Relaxed structures: P42/mnm SnO2(100) on Pnma YF3(111)

4 cells of SnO2(100) on 1 of YF3(111), with [012] along [10-1]; the film is strained by +1.5% and −3.8% in the plane and +1.5% along its normal. The learned potential PET-MAD placed the film on the substrate, for up to three pairs of terminations. DFT then relaxed up to 6 Å on each side of the interface, with the rest of the substrate held and the rest of the film rigid, and the same atoms of each slab alone.

The interface (72 F, 64 O, 32 Sn and 24 Y atoms), relaxed in r2SCAN+rVV10:
192
Lattice="7.7075 0 0 2.4434 7.7188 0 0 0 51.84" pbc="T T F"
F 3.552 3.007 6.649
F 8.064 5.267 6.915
F 1.348 1.551 7.242
F 5.989 7.612 7.219
Y 1.575 3.658 7.691
F 3.412 5.198 7.717
F 9.597 7.419 7.817
Y 4.971 3.545 8.179
Y 4.04 7.314 8.328
F 7.195 3.179 8.47
F 5.757 5.55 8.538
Y 7.6 6.913 8.558
F 5.394 1.487 8.927
F 3.032 2.949 9.262
F 8.951 5.172 9.329
F 3.292 0.2 9.763
F 0.926 1.131 9.847
F 5.357 3.683 10.344
F 3.666 6.117 10.364
F 8.897 7.484 10.48
Y 6.758 1.968 10.836
F 8.596 3.321 11.037
F 7.04 5.761 10.998
Y 2.607 1.795 11.25
Y 9.205 5.488 11.568
F 3.212 3.951 11.753
F 4.796 1.478 11.862
Y 5.076 5.282 11.986
F 5.333 7.52 12.307
F 0.525 1.186 12.417
F 6.507 3.548 12.522
F 3.228 6.203 12.961
F 8.611 7.128 13.054
F 2.889 2.064 13.494
F 8.871 4.426 13.598
F 6.507 5.811 13.709
Y 4.319 0.346 14.019
F 4.601 4.142 14.139
F 6.168 1.672 14.241
Y 0.159 0.137 14.417
Y 6.793 3.808 14.775
F 0.785 2.274 14.95
F 4.795 7.522 15.053
Y 2.634 3.6 15.172
F 2.889 5.854 15.483
F 8.233 7.239 15.593
F 4.064 1.882 15.697
F 8.492 4.536 16.137
F 6.168 5.462 16.23
F 0.446 0.398 16.67
F 6.427 2.759 16.774
F 4.064 4.144 16.885
Y 4.319 6.398 17.195
F 2.158 2.476 17.315
F 3.725 0.005 17.417
Y 7.867 6.19 17.592
Y 4.35 2.142 17.951
F 6.049 0.608 18.126
F 2.352 5.856 18.228
Y 7.898 1.934 18.348
F 8.153 4.188 18.658
F 5.79 5.572 18.769
F 1.62 0.215 18.873
F 6.049 2.87 19.313
F 3.725 3.795 19.406
F 8.153 6.45 19.846
F 3.984 1.093 19.95
F 1.67 2.48 20.023
F 7.386 0.83 20.391
Y 1.874 4.715 20.426
F 3.761 6.059 20.614
Y 5.472 4.491 20.738
Y 1.862 0.516 21.125
F 7.558 4.323 21.177
Y 5.488 0.303 21.485
F 5.992 6.606 21.528
F 3.549 3.856 21.917
F 5.641 2.491 21.981
F 9.451 6.505 21.97
F 0.889 2.015 22.332
F 3.672 1.066 22.678
F 3.861 7.368 23.219
F 9.001 4.472 23.276
F 6.103 4.404 23.576
F 7.489 6.756 23.606
F 6.716 0.886 23.676
Y 4.266 2.932 23.902
F 3.78 5.065 24.096
Y 7.937 2.801 24.236
Y 9.602 6.352 24.207
F 2.305 2.345 24.343
Y 5.511 6.532 24.439
F 6.015 2.731 25.519
F 3.567 0.629 25.695
F 8.602 4.633 25.689
F 3.581 6.769 25.755
O 8.696 7.255 26.147
O 3.618 3.475 26.159
O 0.833 1.725 26.297
O 6.046 5.481 26.282
Sn 2.691 1.944 27.124
Sn 5.256 3.836 27.25
Sn 0.148 0.074 27.276
Sn 7.817 5.779 27.26
O 2.014 0.216 28.12
O 4.546 2.076 28.114
O 7.104 4.008 28.102
O 1.941 5.984 28.161
O 1.97 3.108 28.69
O 4.506 5.022 28.724
O 7.038 6.962 28.721
O 7.103 1.173 28.773
Sn 7.868 2.893 29.639
Sn 2.689 4.815 29.64
Sn 5.212 6.761 29.623
Sn 5.285 0.981 29.662
O 3.491 0.741 30.58
O 6.042 2.698 30.564
O 8.58 4.608 30.564
O 3.413 6.54 30.568
O 0.923 1.714 31.117
O 3.461 3.635 31.115
O 5.997 5.575 31.11
O 8.528 7.508 31.125
Sn 0.186 0.005 32.05
Sn 2.723 1.935 32.05
Sn 5.261 3.865 32.05
Sn 7.799 5.795 32.05
O 1.969 0.257 33.012
O 4.507 2.186 33.012
O 7.045 4.116 33.012
O 9.582 6.046 33.012
O 7.091 1.223 33.499
O 1.921 3.153 33.499
O 4.459 5.083 33.499
O 6.997 7.012 33.499
Sn 5.308 0.969 34.462
Sn 7.846 2.899 34.462
Sn 2.676 4.829 34.462
Sn 5.214 6.758 34.462
O 3.524 0.721 35.423
O 6.062 2.651 35.423
O 8.599 4.58 35.423
O 3.43 6.51 35.423
O 0.94 1.685 35.913
O 3.477 3.614 35.913
O 6.015 5.544 35.913
O 8.553 7.474 35.913
Sn 0.186 0.005 36.875
Sn 2.723 1.935 36.875
Sn 5.261 3.865 36.875
Sn 7.799 5.795 36.875
O 1.969 0.257 37.837
O 4.507 2.186 37.837
O 7.045 4.116 37.837
O 9.582 6.046 37.837
O 7.091 1.223 38.323
O 1.921 3.153 38.323
O 4.459 5.083 38.323
O 6.997 7.012 38.323
Sn 5.308 0.969 39.286
Sn 7.846 2.899 39.286
Sn 2.676 4.829 39.286
Sn 5.214 6.758 39.286
O 3.501 0.754 40.203
O 6.039 2.684 40.203
O 8.577 4.614 40.203
O 3.407 6.543 40.203
O 0.91 1.724 40.785
O 3.448 3.654 40.785
O 5.986 5.583 40.785
O 8.523 7.513 40.785
Sn 2.729 1.927 41.695
Sn 5.267 3.856 41.695
Sn 7.805 5.786 41.695
Sn 2.635 7.716 41.695
O 2.036 0.17 42.57
O 4.574 2.1 42.57
O 7.111 4.03 42.57
O 1.941 5.959 42.57
O 7.19 1.073 43.277
O 2.02 3.003 43.277
O 4.558 4.932 43.277
O 7.095 6.862 43.277
Sn 5.279 1.014 44.13
Sn 7.817 2.943 44.13
Sn 2.647 4.873 44.13
Sn 5.185 6.803 44.13
O 3.649 0.54 45.164
O 6.186 2.47 45.164
O 8.724 4.399 45.164
O 3.554 6.329 45.164

The strained slab of P42/mnm SnO2(100) alone (64 O and 32 Sn atoms), relaxed in r2SCAN+rVV10:
96
Lattice="7.7075 0 0 2.4434 7.7188 0 0 0 32" pbc="T T F"
O 1.056 1.516 6.514
O 3.594 3.445 6.514
O 6.132 5.375 6.514
O 8.669 7.305 6.514
Sn 0.155 0.05 7.542
Sn 2.692 1.98 7.542
Sn 5.23 3.91 7.542
Sn 7.768 5.839 7.542
O 2.064 0.099 8.393
O 4.602 2.029 8.393
O 7.14 3.958 8.393
O 1.97 5.888 8.393
O 7.154 1.128 9.099
O 1.984 3.058 9.099
O 4.522 4.988 9.099
O 7.06 6.917 9.099
Sn 5.308 0.958 9.975
Sn 7.846 2.887 9.975
Sn 2.676 4.817 9.975
Sn 5.214 6.747 9.975
O 3.49 0.753 10.887
O 6.028 2.683 10.887
O 8.566 4.612 10.887
O 3.396 6.542 10.887
O 0.91 1.715 11.464
O 3.448 3.645 11.464
O 5.986 5.574 11.464
O 8.523 7.504 11.464
Sn 0.181 0 12.382
Sn 2.718 1.929 12.382
Sn 5.256 3.859 12.382
Sn 7.794 5.789 12.382
O 1.964 0.251 13.344
O 4.502 2.18 13.344
O 7.04 4.11 13.344
O 9.578 6.04 13.344
O 7.086 1.218 13.83
O 1.916 3.147 13.83
O 4.454 5.077 13.83
O 6.992 7.007 13.83
Sn 5.303 0.964 14.793
Sn 7.841 2.893 14.793
Sn 2.671 4.823 14.793
Sn 5.209 6.753 14.793
O 3.519 0.715 15.755
O 6.057 2.645 15.755
O 8.595 4.575 15.755
O 3.425 6.504 15.755
O 0.935 1.679 16.244
O 3.473 3.609 16.244
O 6.01 5.538 16.244
O 8.548 7.468 16.244
Sn 0.181 0 17.206
Sn 2.718 1.929 17.206
Sn 5.256 3.859 17.206
Sn 7.794 5.789 17.206
O 1.964 0.251 18.168
O 4.502 2.18 18.168
O 7.04 4.11 18.168
O 9.578 6.04 18.168
O 7.086 1.218 18.655
O 1.916 3.147 18.655
O 4.454 5.077 18.655
O 6.992 7.007 18.655
Sn 5.303 0.964 19.618
Sn 7.841 2.893 19.618
Sn 2.671 4.823 19.618
Sn 5.209 6.753 19.618
O 3.496 0.748 20.535
O 6.034 2.678 20.535
O 8.572 4.608 20.535
O 3.402 6.538 20.535
O 0.905 1.718 21.117
O 3.443 3.648 21.117
O 5.981 5.577 21.117
O 8.518 7.507 21.117
Sn 2.724 1.921 22.027
Sn 5.262 3.85 22.027
Sn 7.8 5.78 22.027
Sn 2.63 7.71 22.027
O 2.031 0.165 22.901
O 4.569 2.094 22.901
O 7.106 4.024 22.901
O 1.937 5.954 22.901
O 7.185 1.067 23.609
O 2.015 2.997 23.609
O 4.553 4.927 23.609
O 7.09 6.856 23.609
Sn 5.274 1.008 24.462
Sn 7.812 2.938 24.462
Sn 2.642 4.867 24.462
Sn 5.18 6.797 24.462
O 3.644 0.534 25.496
O 6.182 2.464 25.496
O 8.719 4.393 25.496
O 3.55 6.323 25.496
